Relaxed point defects in ScGe3 (Cmcm)

Each is one defect in a periodic cell, named by the atoms that it adds and removes. Nearby atoms may have rearranged, and its site needn't be the most stable one. Unless it was free, the lattice is the bulk crystal's, which may come from another functional.

Ga in place of one Sc atom (GaGe54Sc17), relaxed in r2SCAN:
72
Lattice="0 0 11.4942 -5.8171 -9.9444 0 0 -19.8888 0" pbc="T T T"
Ge -3.923 -26.114 0.958
Ge -3.87 -23.604 0.958
Ge -1.957 -20.766 0.958
Ga 0 -18.451 0.958
Sc -3.901 -18.252 0.958
Ge -1.894 -16.17 0.958
Ge -1.947 -13.659 0.958
Ge -3.86 -10.822 0.958
Ge 0 -10.757 0.958
Sc -1.916 -8.307 0.958
Ge 0 -6.227 0.958
Ge 0 -3.738 0.958
Ge 0 -16.115 2.821
Sc -3.887 -21.501 2.886
Ge -1.935 -19.078 2.856
Ge -3.89 -16.149 2.877
Ge -3.87 -13.656 2.871
Ge 0 -13.609 2.886
Sc -1.93 -11.556 2.886
Ge -3.882 -9.134 2.856
Ge 0 -9.113 2.879
Ge -1.927 -6.204 2.877
Ge -1.947 -3.711 2.871
Sc 0 -1.63 2.886
Ge -3.873 -26.127 4.797
Ge -3.881 -23.635 4.782
Ge -1.943 -20.71 4.788
Sc -3.88 -18.257 4.796
Sc 0 -18.266 4.802
Ge -1.944 -16.183 4.797
Ge -1.936 -13.691 4.782
Ge -3.874 -10.766 4.788
Ge 0 -10.759 4.795
Sc -1.937 -8.312 4.796
Ge 0 -6.226 4.784
Ge 0 -3.74 4.797
Sc -3.889 -21.521 6.705
Ge -1.945 -19.068 6.705
Ge -3.871 -16.142 6.705
Ge 0 -16.147 6.705
Ge -3.875 -13.657 6.705
Ge 0 -13.653 6.705
Sc -1.928 -11.577 6.705
Ge -3.872 -9.124 6.705
Ge 0 -9.111 6.705
Ge -1.946 -6.198 6.705
Ge -1.942 -3.712 6.705
Sc 0 -1.627 6.705
Ge -3.873 -26.127 8.613
Ge -3.881 -23.635 8.627
Ge -1.943 -20.71 8.622
Sc -3.88 -18.257 8.614
Sc 0 -18.266 8.608
Ge -1.944 -16.183 8.613
Ge -1.936 -13.691 8.627
Ge -3.874 -10.766 8.622
Ge 0 -10.759 8.614
Sc -1.937 -8.312 8.614
Ge 0 -6.226 8.626
Ge 0 -3.74 8.612
Sc -3.887 -21.501 10.523
Ge -3.89 -16.149 10.533
Ge -3.87 -13.656 10.539
Ge 0 -13.609 10.523
Sc -1.93 -11.556 10.523
Ge 0 -9.113 10.531
Ge -1.927 -6.204 10.533
Ge -1.947 -3.711 10.539
Sc 0 -1.63 10.524
Ge -1.935 -19.078 10.554
Ge 0 -16.115 10.589
Ge -3.882 -9.134 10.554

Ga in place of one Ge atom (GaGe53Sc18), relaxed in r2SCAN:
72
Lattice="0 0 11.4942 -5.8171 -9.9444 0 0 -19.8888 0" pbc="T T T"
Sc -5.813 -28.209 0.959
Ge -3.87 -26.116 0.959
Ge -3.865 -23.621 0.959
Ge -5.814 -20.704 0.959
Ge -1.925 -20.732 0.959
Sc -3.874 -18.277 0.959
Ge -5.814 -16.221 0.959
Ge -1.939 -16.171 0.959
Ga -5.814 -13.717 0.959
Ge -1.946 -13.676 0.959
Ge -3.886 -10.791 0.959
Sc -1.936 -8.333 0.959
Ge -5.815 -26.087 2.874
Ge -5.813 -23.596 2.878
Sc -3.88 -21.503 2.875
Ge -5.814 -19.061 2.878
Ge -1.934 -19.07 2.87
Ge -3.88 -16.143 2.865
Ge -3.88 -13.645 2.882
Sc -1.931 -11.56 2.875
Sc -5.814 -11.546 2.899
Ge -3.875 -9.128 2.87
Ge -1.928 -6.198 2.865
Ge -1.931 -3.699 2.883
Sc -5.813 -28.21 4.791
Ge -3.876 -26.123 4.79
Ge -3.852 -23.63 4.779
Ge -5.814 -20.712 4.792
Ge -1.942 -20.707 4.794
Sc -3.874 -18.262 4.79
Ge -5.814 -16.174 4.794
Ge -1.934 -16.178 4.788
Ge -5.813 -13.682 4.795
Ge -1.96 -13.685 4.779
Ge -3.868 -10.764 4.794
Sc -1.936 -8.318 4.79
Ge -5.814 -26.09 6.706
Ge -5.813 -23.597 6.707
Sc -3.879 -21.511 6.706
Ge -5.814 -19.065 6.706
Ge -1.938 -19.058 6.706
Ge -3.877 -16.145 6.706
Ge -3.872 -13.652 6.707
Sc -5.814 -11.562 6.706
Sc -1.931 -11.567 6.706
Ge -3.872 -9.115 6.706
Ge -1.933 -6.2 6.706
Ge -1.938 -3.707 6.706
Sc -5.813 -28.209 8.621
Ge -3.876 -26.123 8.623
Ge -3.852 -23.63 8.633
Ge -5.814 -20.711 8.62
Ge -1.942 -20.707 8.618
Sc -3.874 -18.261 8.622
Ge -5.814 -16.173 8.618
Ge -1.934 -16.178 8.624
Ge -5.813 -13.681 8.618
Ge -1.96 -13.685 8.634
Ge -3.868 -10.764 8.618
Sc -1.936 -8.318 8.622
Ge -5.815 -26.086 10.539
Ge -5.813 -23.595 10.534
Sc -3.88 -21.502 10.537
Ge -5.814 -19.061 10.534
Ge -1.934 -19.07 10.542
Ge -3.88 -16.143 10.547
Ge -3.88 -13.644 10.53
Sc -1.931 -11.559 10.537
Sc -5.814 -11.545 10.513
Ge -3.875 -9.128 10.542
Ge -1.928 -6.197 10.547
Ge -1.931 -3.698 10.53
